Relaxed surfaces of PtCu2Ni2Al5 (R-3m)

Miller indices refer to the conventional cell with roughly a = 4.2 Å, c = 25.6 Å. A slab's termination, or an adsorbate's site, needn't be the most stable one. Unless it was free, the lattice is the bulk crystal's, which may come from another functional.

A (1 0 -1 10) slab (25 Al, 10 Cu, 10 Ni and 5 Pt atoms), relaxed in r2SCAN:
50
Lattice="4.1589 0 0 0 14.7274 0 0 0 22.7028" pbc="T T F"
Al 2.079 1.452 7.076
Al 2.079 4.448 7.05
Al 2.079 7.386 7.123
Al 2.079 13.358 7.057
Pt 0 2.968 7.221
Cu 0 8.85 7.151
Al 2.079 10.317 7.18
Cu 0 11.886 7.218
Ni 0 5.925 7.33
Ni 0 14.692 7.378
Cu 2.079 0.029 9.231
Al 0 1.502 9.233
Al 0 4.4 9.244
Al 0 7.43 9.21
Al 0 10.333 9.229
Pt 2.079 5.91 9.291
Ni 2.079 8.904 9.334
Cu 2.079 11.809 9.261
Al 0 13.283 9.317
Ni 2.079 2.932 9.357
Cu 0 2.945 11.286
Al 2.079 10.364 11.329
Al 2.079 13.287 11.339
Cu 0 0.039 11.417
Al 2.079 1.492 11.351
Al 2.079 4.424 11.364
Ni 0 5.866 11.35
Al 2.079 7.346 11.374
Pt 0 8.855 11.351
Ni 0 11.845 11.352
Ni 2.079 0.051 13.346
Al 0 4.428 13.386
Cu 2.079 5.901 13.442
Ni 2.079 8.807 13.369
Pt 2.079 11.8 13.412
Al 0 1.481 13.47
Cu 2.079 2.954 13.472
Al 0 7.377 13.474
Al 0 10.28 13.493
Al 0 13.311 13.458
Ni 0 3.018 15.325
Ni 0 11.785 15.373
Pt 0 0.015 15.482
Cu 0 5.824 15.485
Al 2.079 7.393 15.522
Al 2.079 1.531 15.627
Al 2.079 4.353 15.646
Cu 0 8.861 15.552
Al 2.079 10.324 15.579
Al 2.079 13.263 15.653

A (1 0 -1 10) slab with H added as an adsorbate (50 Al, 20 Cu, 1 H, 20 Ni and 10 Pt atoms), relaxed in r2SCAN with the first 60 atoms held:
101
Lattice="8.3177 0 0 0 14.7274 0 0 0 22.7028" pbc="T T F"
Al 2.079 1.452 5.826
Al 6.238 1.452 5.826
Al 2.079 4.448 5.8
Al 6.238 4.448 5.8
Al 2.079 13.358 5.807
Al 6.238 13.358 5.807
Al 2.079 7.386 5.873
Al 6.238 7.386 5.873
Cu 0 8.85 5.901
Cu 4.159 8.85 5.901
Al 2.079 10.317 5.93
Al 6.238 10.317 5.93
Pt 0 2.968 5.971
Pt 4.159 2.968 5.971
Cu 0 11.886 5.968
Cu 4.159 11.886 5.968
Ni 0 5.925 6.08
Ni 4.159 5.925 6.08
Ni 0 14.692 6.128
Ni 4.159 14.692 6.128
Cu 2.079 0.029 7.981
Cu 6.238 0.029 7.981
Al 0 1.502 7.983
Al 4.159 1.502 7.983
Al 0 4.4 7.994
Al 4.159 4.4 7.994
Pt 2.079 5.91 8.041
Pt 6.238 5.91 8.041
Al 0 7.43 7.96
Al 4.159 7.43 7.96
Al 0 10.333 7.979
Al 4.159 10.333 7.979
Cu 2.079 11.809 8.011
Cu 6.238 11.809 8.011
Ni 2.079 2.932 8.107
Ni 6.238 2.932 8.107
Ni 2.079 8.904 8.084
Ni 6.238 8.904 8.084
Al 0 13.283 8.067
Al 4.159 13.283 8.067
Cu 0 2.945 10.036
Cu 4.159 2.945 10.036
Al 2.079 1.492 10.101
Al 6.238 1.492 10.101
Al 2.079 4.424 10.114
Al 6.238 4.424 10.114
Ni 0 5.866 10.1
Ni 4.159 5.866 10.1
Al 2.079 7.346 10.124
Al 6.238 7.346 10.124
Pt 0 8.855 10.101
Pt 4.159 8.855 10.101
Al 2.079 10.364 10.079
Al 6.238 10.364 10.079
Ni 0 11.845 10.102
Ni 4.159 11.845 10.102
Al 2.079 13.287 10.089
Al 6.238 13.287 10.089
Cu 0 0.039 10.167
Cu 4.159 0.039 10.167
Ni 2.082 0.061 12.102
Ni 6.245 0.052 12.099
Al 0.002 4.43 12.135
Al 4.158 4.428 12.135
Ni 2.075 8.803 12.139
Ni 6.246 8.798 12.118
Al -0.001 1.492 12.207
Al 4.163 1.479 12.219
Cu 2.083 2.946 12.226
Cu 6.238 2.953 12.224
Cu 2.083 5.907 12.193
Cu 6.234 5.903 12.192
Al 4.159 7.378 12.222
Al 8.317 7.359 12.199
Al 0.015 10.278 12.248
Al 4.182 10.282 12.234
Pt 2.1 11.797 12.162
Pt 6.28 11.797 12.194
Al 0.019 13.309 12.215
Al 4.178 13.307 12.204
Ni 4.157 3.017 14.074
Ni 8.317 3.024 14.074
Ni 4.178 11.778 14.111
Pt -0.001 0.047 14.217
Pt 4.154 0.019 14.238
Cu 4.155 5.822 14.239
Cu 8.314 5.834 14.238
Ni 0.023 11.77 14.209
Al 2.083 7.38 14.289
Al 6.224 7.384 14.278
Cu 8.307 8.792 14.265
Cu 4.15 8.857 14.314
Al 2.09 10.318 14.31
Al 6.233 10.3 14.33
Al 2.08 1.537 14.392
Al 6.232 1.534 14.379
Al 2.077 4.355 14.394
Al 6.236 4.355 14.393
Al 2.082 13.273 14.372
Al 6.237 13.28 14.394
H 1.098 11.658 15.343

A (1 0 -1 10) slab with H added as an adsorbate (50 Al, 20 Cu, 1 H, 20 Ni and 10 Pt atoms), relaxed in r2SCAN with the first 60 atoms held:
101
Lattice="8.3177 0 0 0 14.7274 0 0 0 22.7028" pbc="T T F"
Al 2.079 1.452 5.826
Al 6.238 1.452 5.826
Al 2.079 4.448 5.8
Al 6.238 4.448 5.8
Al 2.079 13.358 5.807
Al 6.238 13.358 5.807
Al 2.079 7.386 5.873
Al 6.238 7.386 5.873
Cu 0 8.85 5.901
Cu 4.159 8.85 5.901
Al 2.079 10.317 5.93
Al 6.238 10.317 5.93
Pt 0 2.968 5.971
Pt 4.159 2.968 5.971
Cu 0 11.886 5.968
Cu 4.159 11.886 5.968
Ni 0 5.925 6.08
Ni 4.159 5.925 6.08
Ni 0 14.692 6.128
Ni 4.159 14.692 6.128
Cu 2.079 0.029 7.981
Cu 6.238 0.029 7.981
Al 0 1.502 7.983
Al 4.159 1.502 7.983
Al 0 4.4 7.994
Al 4.159 4.4 7.994
Pt 2.079 5.91 8.041
Pt 6.238 5.91 8.041
Al 0 7.43 7.96
Al 4.159 7.43 7.96
Al 0 10.333 7.979
Al 4.159 10.333 7.979
Cu 2.079 11.809 8.011
Cu 6.238 11.809 8.011
Ni 2.079 2.932 8.107
Ni 6.238 2.932 8.107
Ni 2.079 8.904 8.084
Ni 6.238 8.904 8.084
Al 0 13.283 8.067
Al 4.159 13.283 8.067
Cu 0 2.945 10.036
Cu 4.159 2.945 10.036
Al 2.079 1.492 10.101
Al 6.238 1.492 10.101
Al 2.079 4.424 10.114
Al 6.238 4.424 10.114
Ni 0 5.866 10.1
Ni 4.159 5.866 10.1
Al 2.079 7.346 10.124
Al 6.238 7.346 10.124
Pt 0 8.855 10.101
Pt 4.159 8.855 10.101
Al 2.079 10.364 10.079
Al 6.238 10.364 10.079
Ni 0 11.845 10.102
Ni 4.159 11.845 10.102
Al 2.079 13.287 10.089
Al 6.238 13.287 10.089
Cu 0 0.039 10.167
Cu 4.159 0.039 10.167
Ni 2.087 0.056 12.099
Ni 6.253 0.052 12.101
Al 0.007 4.427 12.13
Al 4.17 4.434 12.139
Ni 6.245 8.796 12.136
Al 0.01 1.481 12.22
Al 4.169 1.485 12.216
Cu 2.09 2.954 12.225
Cu 6.249 2.951 12.223
Cu 2.081 5.901 12.189
Cu 6.256 5.912 12.2
Al 0.01 7.375 12.221
Al 4.163 7.364 12.205
Ni 2.076 8.822 12.165
Al 0.003 10.288 12.193
Al 4.18 10.282 12.228
Pt 2.085 11.793 12.177
Pt 6.264 11.807 12.187
Al 0.015 13.307 12.227
Al 4.17 13.316 12.199
Ni 0.013 3.026 14.074
Ni 4.171 3.022 14.075
Ni 4.17 11.809 14.12
Pt 0.016 0.022 14.239
Pt 4.18 0.028 14.228
Cu 0.011 5.808 14.237
Cu 4.175 5.84 14.243
Ni 0.003 11.657 14.188
Al 2.08 7.366 14.279
Al 6.267 7.387 14.288
Cu 4.168 8.786 14.298
Cu 0.012 8.887 14.301
Al 2.19 10.318 14.297
Al 6.171 10.305 14.302
Al 2.096 1.534 14.38
Al 6.254 1.534 14.379
Al 2.096 4.354 14.398
Al 6.248 4.352 14.397
Al 2.097 13.292 14.377
Al 6.258 13.274 14.405
H 0.534 10.507 15.18

A (1 0 -1 10) slab with H added as an adsorbate (50 Al, 20 Cu, 1 H, 20 Ni and 10 Pt atoms), relaxed in r2SCAN with the first 60 atoms held:
101
Lattice="8.3177 0 0 0 14.7274 0 0 0 22.7028" pbc="T T F"
Al 2.079 1.452 5.826
Al 6.238 1.452 5.826
Al 2.079 4.448 5.8
Al 6.238 4.448 5.8
Al 2.079 13.358 5.807
Al 6.238 13.358 5.807
Al 2.079 7.386 5.873
Al 6.238 7.386 5.873
Cu 0 8.85 5.901
Cu 4.159 8.85 5.901
Al 2.079 10.317 5.93
Al 6.238 10.317 5.93
Pt 0 2.968 5.971
Pt 4.159 2.968 5.971
Cu 0 11.886 5.968
Cu 4.159 11.886 5.968
Ni 0 5.925 6.08
Ni 4.159 5.925 6.08
Ni 0 14.692 6.128
Ni 4.159 14.692 6.128
Cu 2.079 0.029 7.981
Cu 6.238 0.029 7.981
Al 0 1.502 7.983
Al 4.159 1.502 7.983
Al 0 4.4 7.994
Al 4.159 4.4 7.994
Pt 2.079 5.91 8.041
Pt 6.238 5.91 8.041
Al 0 7.43 7.96
Al 4.159 7.43 7.96
Al 0 10.333 7.979
Al 4.159 10.333 7.979
Cu 2.079 11.809 8.011
Cu 6.238 11.809 8.011
Ni 2.079 2.932 8.107
Ni 6.238 2.932 8.107
Ni 2.079 8.904 8.084
Ni 6.238 8.904 8.084
Al 0 13.283 8.067
Al 4.159 13.283 8.067
Cu 0 2.945 10.036
Cu 4.159 2.945 10.036
Al 2.079 1.492 10.101
Al 6.238 1.492 10.101
Al 2.079 4.424 10.114
Al 6.238 4.424 10.114
Ni 0 5.866 10.1
Ni 4.159 5.866 10.1
Al 2.079 7.346 10.124
Al 6.238 7.346 10.124
Pt 0 8.855 10.101
Pt 4.159 8.855 10.101
Al 2.079 10.364 10.079
Al 6.238 10.364 10.079
Ni 0 11.845 10.102
Ni 4.159 11.845 10.102
Al 2.079 13.287 10.089
Al 6.238 13.287 10.089
Cu 0 0.039 10.167
Cu 4.159 0.039 10.167
Ni 2.042 0.054 12.147
Ni 6.275 0.054 12.147
Al 0 4.447 12.128
Al 4.159 4.439 12.135
Ni 2.08 8.808 12.122
Ni 6.237 8.808 12.122
Al 0 1.504 12.213
Al 4.159 1.489 12.208
Cu 2.079 2.971 12.216
Cu 6.238 2.971 12.216
Cu 2.08 5.907 12.193
Cu 6.238 5.907 12.193
Al 0 7.376 12.223
Al 4.159 7.377 12.218
Al 0 10.27 12.236
Al 4.159 10.276 12.247
Pt 2.079 11.788 12.162
Pt 6.239 11.788 12.162
Al 0 13.291 12.211
Al 4.159 13.3 12.199
Ni 4.159 3.031 14.071
Ni 0 3.053 14.058
Ni 0 11.741 14.12
Ni 4.159 11.773 14.133
Pt 4.159 0.019 14.213
Cu 0 5.83 14.243
Cu 4.159 5.841 14.24
Pt 0 0.038 14.313
Al 2.098 1.552 14.347
Al 6.219 1.552 14.347
Al 2.079 7.394 14.276
Al 6.239 7.394 14.276
Cu 0 8.862 14.308
Cu 4.159 8.851 14.308
Al 2.084 10.319 14.338
Al 6.233 10.319 14.338
Al 2.081 4.367 14.4
Al 6.237 4.367 14.4
Al 2.092 13.254 14.367
Al 6.225 13.254 14.367
H 0 0.091 15.909

A (1 0 -1 10) slab with CH3 added as an adsorbate (50 Al, 1 C, 20 Cu, 3 H, 20 Ni and 10 Pt atoms), relaxed in r2SCAN with the first 60 atoms held:
104
Lattice="8.3177 0 0 0 14.7274 0 0 0 22.7028" pbc="T T F"
Al 2.079 1.452 5.826
Al 6.238 1.452 5.826
Al 2.079 4.448 5.8
Al 6.238 4.448 5.8
Al 2.079 13.358 5.807
Al 6.238 13.358 5.807
Al 2.079 7.386 5.873
Al 6.238 7.386 5.873
Cu 0 8.85 5.901
Cu 4.159 8.85 5.901
Al 2.079 10.317 5.93
Al 6.238 10.317 5.93
Pt 0 2.968 5.971
Pt 4.159 2.968 5.971
Cu 0 11.886 5.968
Cu 4.159 11.886 5.968
Ni 0 5.925 6.08
Ni 4.159 5.925 6.08
Ni 0 14.692 6.128
Ni 4.159 14.692 6.128
Cu 2.079 0.029 7.981
Cu 6.238 0.029 7.981
Al 0 1.502 7.983
Al 4.159 1.502 7.983
Al 0 4.4 7.994
Al 4.159 4.4 7.994
Pt 2.079 5.91 8.041
Pt 6.238 5.91 8.041
Al 0 7.43 7.96
Al 4.159 7.43 7.96
Al 0 10.333 7.979
Al 4.159 10.333 7.979
Cu 2.079 11.809 8.011
Cu 6.238 11.809 8.011
Ni 2.079 2.932 8.107
Ni 6.238 2.932 8.107
Ni 2.079 8.904 8.084
Ni 6.238 8.904 8.084
Al 0 13.283 8.067
Al 4.159 13.283 8.067
Cu 0 2.945 10.036
Cu 4.159 2.945 10.036
Al 2.079 1.492 10.101
Al 6.238 1.492 10.101
Al 2.079 4.424 10.114
Al 6.238 4.424 10.114
Ni 0 5.866 10.1
Ni 4.159 5.866 10.1
Al 2.079 7.346 10.124
Al 6.238 7.346 10.124
Pt 0 8.855 10.101
Pt 4.159 8.855 10.101
Al 2.079 10.364 10.079
Al 6.238 10.364 10.079
Ni 0 11.845 10.102
Ni 4.159 11.845 10.102
Al 2.079 13.287 10.089
Al 6.238 13.287 10.089
Cu 0 0.039 10.167
Cu 4.159 0.039 10.167
Ni 2.08 0.054 12.094
Ni 6.239 0.063 12.099
Al 4.171 4.398 12.101
Al 8.305 4.398 12.102
Ni 2.078 8.838 12.11
Pt 6.238 11.843 12.136
Al 0.005 1.472 12.21
Al 4.154 1.472 12.21
Cu 2.08 2.94 12.222
Cu 6.239 2.915 12.209
Cu 2.079 5.868 12.189
Al 0.015 7.369 12.237
Al 4.144 7.37 12.239
Al 4.174 10.322 12.189
Al 8.303 10.322 12.189
Pt 2.08 11.813 12.165
Al 0.006 13.325 12.207
Al 4.154 13.325 12.207
Cu 6.237 5.933 12.291
Ni 6.238 8.742 12.373
Ni 0.006 2.991 14.066
Ni 4.154 2.993 14.066
Ni 0.01 11.795 14.118
Ni 4.15 11.794 14.119
Pt 0 0.023 14.235
Pt 4.16 0.023 14.236
Cu 0.044 5.73 14.168
Cu 4.115 5.726 14.167
Cu 0.033 8.954 14.197
Cu 4.128 8.957 14.199
Al 2.08 7.388 14.257
Al 2.08 10.365 14.343
Al 6.24 10.424 14.286
Al 2.08 1.514 14.386
Al 6.239 1.516 14.38
Al 2.079 4.305 14.412
Al 6.24 4.3 14.358
Al 2.08 13.28 14.403
Al 6.239 13.276 14.405
Al 6.241 7.331 14.461
C 6.218 7.552 16.454
H 5.344 8.118 16.786
H 7.114 8.066 16.808
H 6.182 6.567 16.925

A (11-20) slab (25 Al, 10 Cu, 10 Ni and 5 Pt atoms), relaxed in r2SCAN:
50
Lattice="7.2034 0 0 2.4011 8.53 0 0 0 22.5377" pbc="T T F"
Al 2.416 0.832 7.021
Al 7.155 2.544 7.049
Al 4.802 4.265 7.018
Al 2.449 5.986 7.049
Al 7.189 7.698 7.021
Pt 0 0 7.149
Cu 2.392 3.397 7.107
Cu 7.212 5.133 7.107
Ni 4.753 1.772 7.274
Ni 4.852 6.758 7.274
Al 1.201 4.265 9.142
Pt 3.602 0 9.234
Al 6.016 0.863 9.156
Ni 1.197 1.802 9.231
Al 3.575 2.575 9.186
Cu 5.982 3.389 9.188
Cu 3.622 5.141 9.188
Al 6.03 5.955 9.186
Ni 8.407 6.728 9.231
Al 3.589 7.667 9.156
Pt 0 0 11.269
Al 2.39 0.895 11.269
Ni 4.792 1.738 11.269
Al 7.18 2.565 11.269
Cu 2.364 3.407 11.269
Al 4.802 4.265 11.269
Cu 7.24 5.123 11.269
Al 2.424 5.965 11.269
Ni 4.813 6.792 11.269
Al 7.214 7.635 11.269
Pt 3.602 0 13.304
Ni 1.197 1.802 13.307
Cu 5.982 3.389 13.35
Cu 3.622 5.141 13.35
Ni 8.407 6.728 13.307
Al 6.016 0.863 13.382
Al 3.575 2.575 13.352
Al 1.201 4.265 13.395
Al 6.03 5.955 13.352
Al 3.589 7.667 13.382
Ni 4.753 1.772 15.264
Ni 4.852 6.758 15.264
Pt 0 0 15.389
Cu 2.392 3.397 15.431
Cu 7.212 5.133 15.431
Al 2.416 0.832 15.517
Al 7.155 2.544 15.489
Al 4.802 4.265 15.52
Al 2.449 5.986 15.489
Al 7.189 7.698 15.517

A (11-20) slab with H added as an adsorbate (25 Al, 10 Cu, 1 H, 10 Ni and 5 Pt atoms), relaxed in r2SCAN with the first 30 atoms held:
51
Lattice="7.2034 0 0 2.4011 8.53 0 0 0 22.5377" pbc="T T F"
Al 2.416 0.832 5.771
Al 7.155 2.544 5.799
Al 4.802 4.265 5.768
Al 2.449 5.986 5.799
Al 7.189 7.698 5.771
Pt 0 0 5.899
Cu 2.392 3.397 5.857
Cu 7.212 5.133 5.857
Ni 4.753 1.772 6.024
Ni 4.852 6.758 6.024
Al 6.016 0.863 7.906
Al 3.575 2.575 7.936
Cu 5.982 3.389 7.938
Al 1.201 4.265 7.892
Cu 3.622 5.141 7.938
Al 6.03 5.955 7.936
Al 3.589 7.667 7.906
Pt 3.602 0 7.984
Ni 1.197 1.802 7.981
Ni 8.407 6.728 7.981
Pt 0 0 10.019
Al 2.39 0.895 10.019
Ni 4.792 1.738 10.019
Al 7.18 2.565 10.019
Cu 2.364 3.407 10.019
Al 4.802 4.265 10.019
Cu 7.24 5.123 10.019
Al 2.424 5.965 10.019
Ni 4.813 6.792 10.019
Al 7.214 7.635 10.019
Al 6.029 0.871 12.123
Ni 1.184 1.804 12.072
Al 3.56 2.577 12.094
Cu 5.974 3.383 12.093
Al 8.401 4.274 12.126
Cu 3.624 5.15 12.099
Al 6.03 5.951 12.056
Ni 8.401 6.741 12.101
Al 3.603 7.665 12.148
Pt 6.012 8.523 12.069
Ni 4.752 1.77 14.003
Pt 0.022 0.02 14.149
Ni 4.946 6.689 14.059
Al 2.41 0.886 14.239
Al 7.139 2.56 14.244
Cu 2.354 3.436 14.17
Al 4.761 4.21 14.227
Cu 7.22 5.138 14.174
Al 2.486 6.006 14.234
Al 7.234 7.791 14.241
H 6.22 6.496 15.079

A (11-20) slab with H added as an adsorbate (25 Al, 10 Cu, 1 H, 10 Ni and 5 Pt atoms), relaxed in r2SCAN with the first 30 atoms held:
51
Lattice="7.2034 0 0 2.4011 8.53 0 0 0 22.5377" pbc="T T F"
Al 2.416 0.832 5.771
Al 7.155 2.544 5.799
Al 4.802 4.265 5.768
Al 2.449 5.986 5.799
Al 7.189 7.698 5.771
Pt 0 0 5.899
Cu 2.392 3.397 5.857
Cu 7.212 5.133 5.857
Ni 4.753 1.772 6.024
Ni 4.852 6.758 6.024
Al 6.016 0.863 7.906
Al 3.575 2.575 7.936
Cu 5.982 3.389 7.938
Al 1.201 4.265 7.892
Cu 3.622 5.141 7.938
Al 6.03 5.955 7.936
Al 3.589 7.667 7.906
Pt 3.602 0 7.984
Ni 1.197 1.802 7.981
Ni 8.407 6.728 7.981
Pt 0 0 10.019
Al 2.39 0.895 10.019
Ni 4.792 1.738 10.019
Al 7.18 2.565 10.019
Cu 2.364 3.407 10.019
Al 4.802 4.265 10.019
Cu 7.24 5.123 10.019
Al 2.424 5.965 10.019
Ni 4.813 6.792 10.019
Al 7.214 7.635 10.019
Pt 3.602 0 12.053
Al 6.016 0.86 12.146
Ni 1.17 1.753 12.108
Al 3.56 2.577 12.086
Cu 5.971 3.389 12.087
Al 1.201 4.265 12.125
Cu 3.633 5.141 12.087
Al 6.045 5.953 12.086
Ni 8.434 6.777 12.108
Al 3.589 7.67 12.146
Ni 4.723 1.793 14.003
Ni 4.882 6.737 14.003
Al 7.138 2.559 14.207
Cu 2.385 3.395 14.167
Cu 7.22 5.135 14.167
Al 2.466 5.971 14.207
Pt 0 0 14.261
Al 2.421 0.833 14.251
Al 4.802 4.265 14.269
Al 7.183 7.697 14.251
H 0 0 15.86

A (11-20) slab with CH3 added as an adsorbate (25 Al, 1 C, 10 Cu, 3 H, 10 Ni and 5 Pt atoms), relaxed in r2SCAN with the first 30 atoms held:
54
Lattice="7.2034 0 0 2.4011 8.53 0 0 0 22.5377" pbc="T T F"
Al 2.416 0.832 5.771
Al 7.155 2.544 5.799
Al 4.802 4.265 5.768
Al 2.449 5.986 5.799
Al 7.189 7.698 5.771
Pt 0 0 5.899
Cu 2.392 3.397 5.857
Cu 7.212 5.133 5.857
Ni 4.753 1.772 6.024
Ni 4.852 6.758 6.024
Al 6.016 0.863 7.906
Al 3.575 2.575 7.936
Cu 5.982 3.389 7.938
Al 1.201 4.265 7.892
Cu 3.622 5.141 7.938
Al 6.03 5.955 7.936
Al 3.589 7.667 7.906
Pt 3.602 0 7.984
Ni 1.197 1.802 7.981
Ni 8.407 6.728 7.981
Pt 0 0 10.019
Al 2.39 0.895 10.019
Ni 4.792 1.738 10.019
Al 7.18 2.565 10.019
Cu 2.364 3.407 10.019
Al 4.802 4.265 10.019
Cu 7.24 5.123 10.019
Al 2.424 5.965 10.019
Ni 4.813 6.792 10.019
Al 7.214 7.635 10.019
Ni 1.194 1.771 12.015
Al 5.997 5.95 12.044
Pt 5.994 8.528 12.04
Al 6.005 0.858 12.107
Al 3.592 2.564 12.051
Cu 5.985 3.376 12.057
Al 3.578 7.659 12.135
Al 1.193 4.242 12.168
Cu 3.552 5.143 12.245
Ni 8.413 6.684 12.185
Ni 4.752 1.773 13.991
Ni 4.878 6.754 13.983
Pt 7.195 0.037 14.109
Cu 2.477 3.298 14.095
Cu 7.141 5.187 14.097
Al 7.179 2.571 14.203
Al 4.869 4.238 14.236
Al 7.171 7.748 14.245
Al 2.415 0.8 14.276
Al 2.497 6.054 14.516
C 2.187 5.485 16.415
H 2.452 4.449 16.635
H 8.353 5.636 16.721
H 2.822 6.138 17.021

A (11-20) slab with CH3 added as an adsorbate (25 Al, 1 C, 10 Cu, 3 H, 10 Ni and 5 Pt atoms), relaxed in r2SCAN with the first 30 atoms held:
54
Lattice="7.2034 0 0 2.4011 8.53 0 0 0 22.5377" pbc="T T F"
Al 2.416 0.832 5.771
Al 7.155 2.544 5.799
Al 4.802 4.265 5.768
Al 2.449 5.986 5.799
Al 7.189 7.698 5.771
Pt 0 0 5.899
Cu 2.392 3.397 5.857
Cu 7.212 5.133 5.857
Ni 4.753 1.772 6.024
Ni 4.852 6.758 6.024
Al 6.016 0.863 7.906
Al 3.575 2.575 7.936
Cu 5.982 3.389 7.938
Al 1.201 4.265 7.892
Cu 3.622 5.141 7.938
Al 6.03 5.955 7.936
Al 3.589 7.667 7.906
Pt 3.602 0 7.984
Ni 1.197 1.802 7.981
Ni 8.407 6.728 7.981
Pt 0 0 10.019
Al 2.39 0.895 10.019
Ni 4.792 1.738 10.019
Al 7.18 2.565 10.019
Cu 2.364 3.407 10.019
Al 4.802 4.265 10.019
Cu 7.24 5.123 10.019
Al 2.424 5.965 10.019
Ni 4.813 6.792 10.019
Al 7.214 7.635 10.019
Ni 1.176 1.799 12.031
Al 6.016 0.86 12.114
Al 3.566 2.574 12.073
Cu 5.983 3.375 12.065
Al 1.219 4.251 12.069
Cu 3.616 5.137 12.081
Al 6.01 5.951 12.131
Ni 8.372 6.719 12.149
Al 3.597 7.651 12.136
Pt 6.016 8.507 12.105
Ni 4.748 1.774 13.968
Pt 7.191 0 14.127
Cu 7.306 5.008 14.08
Ni 4.834 6.769 14.117
Al 2.354 0.943 14.164
Al 7.126 2.523 14.243
Cu 2.358 3.447 14.154
Al 4.797 4.219 14.195
Al 2.479 5.988 14.225
Al 7.2 7.745 14.338
C 6.183 7.102 15.995
H 5.122 6.778 16.061
H 6.752 6.298 16.467
H 6.234 7.992 16.628
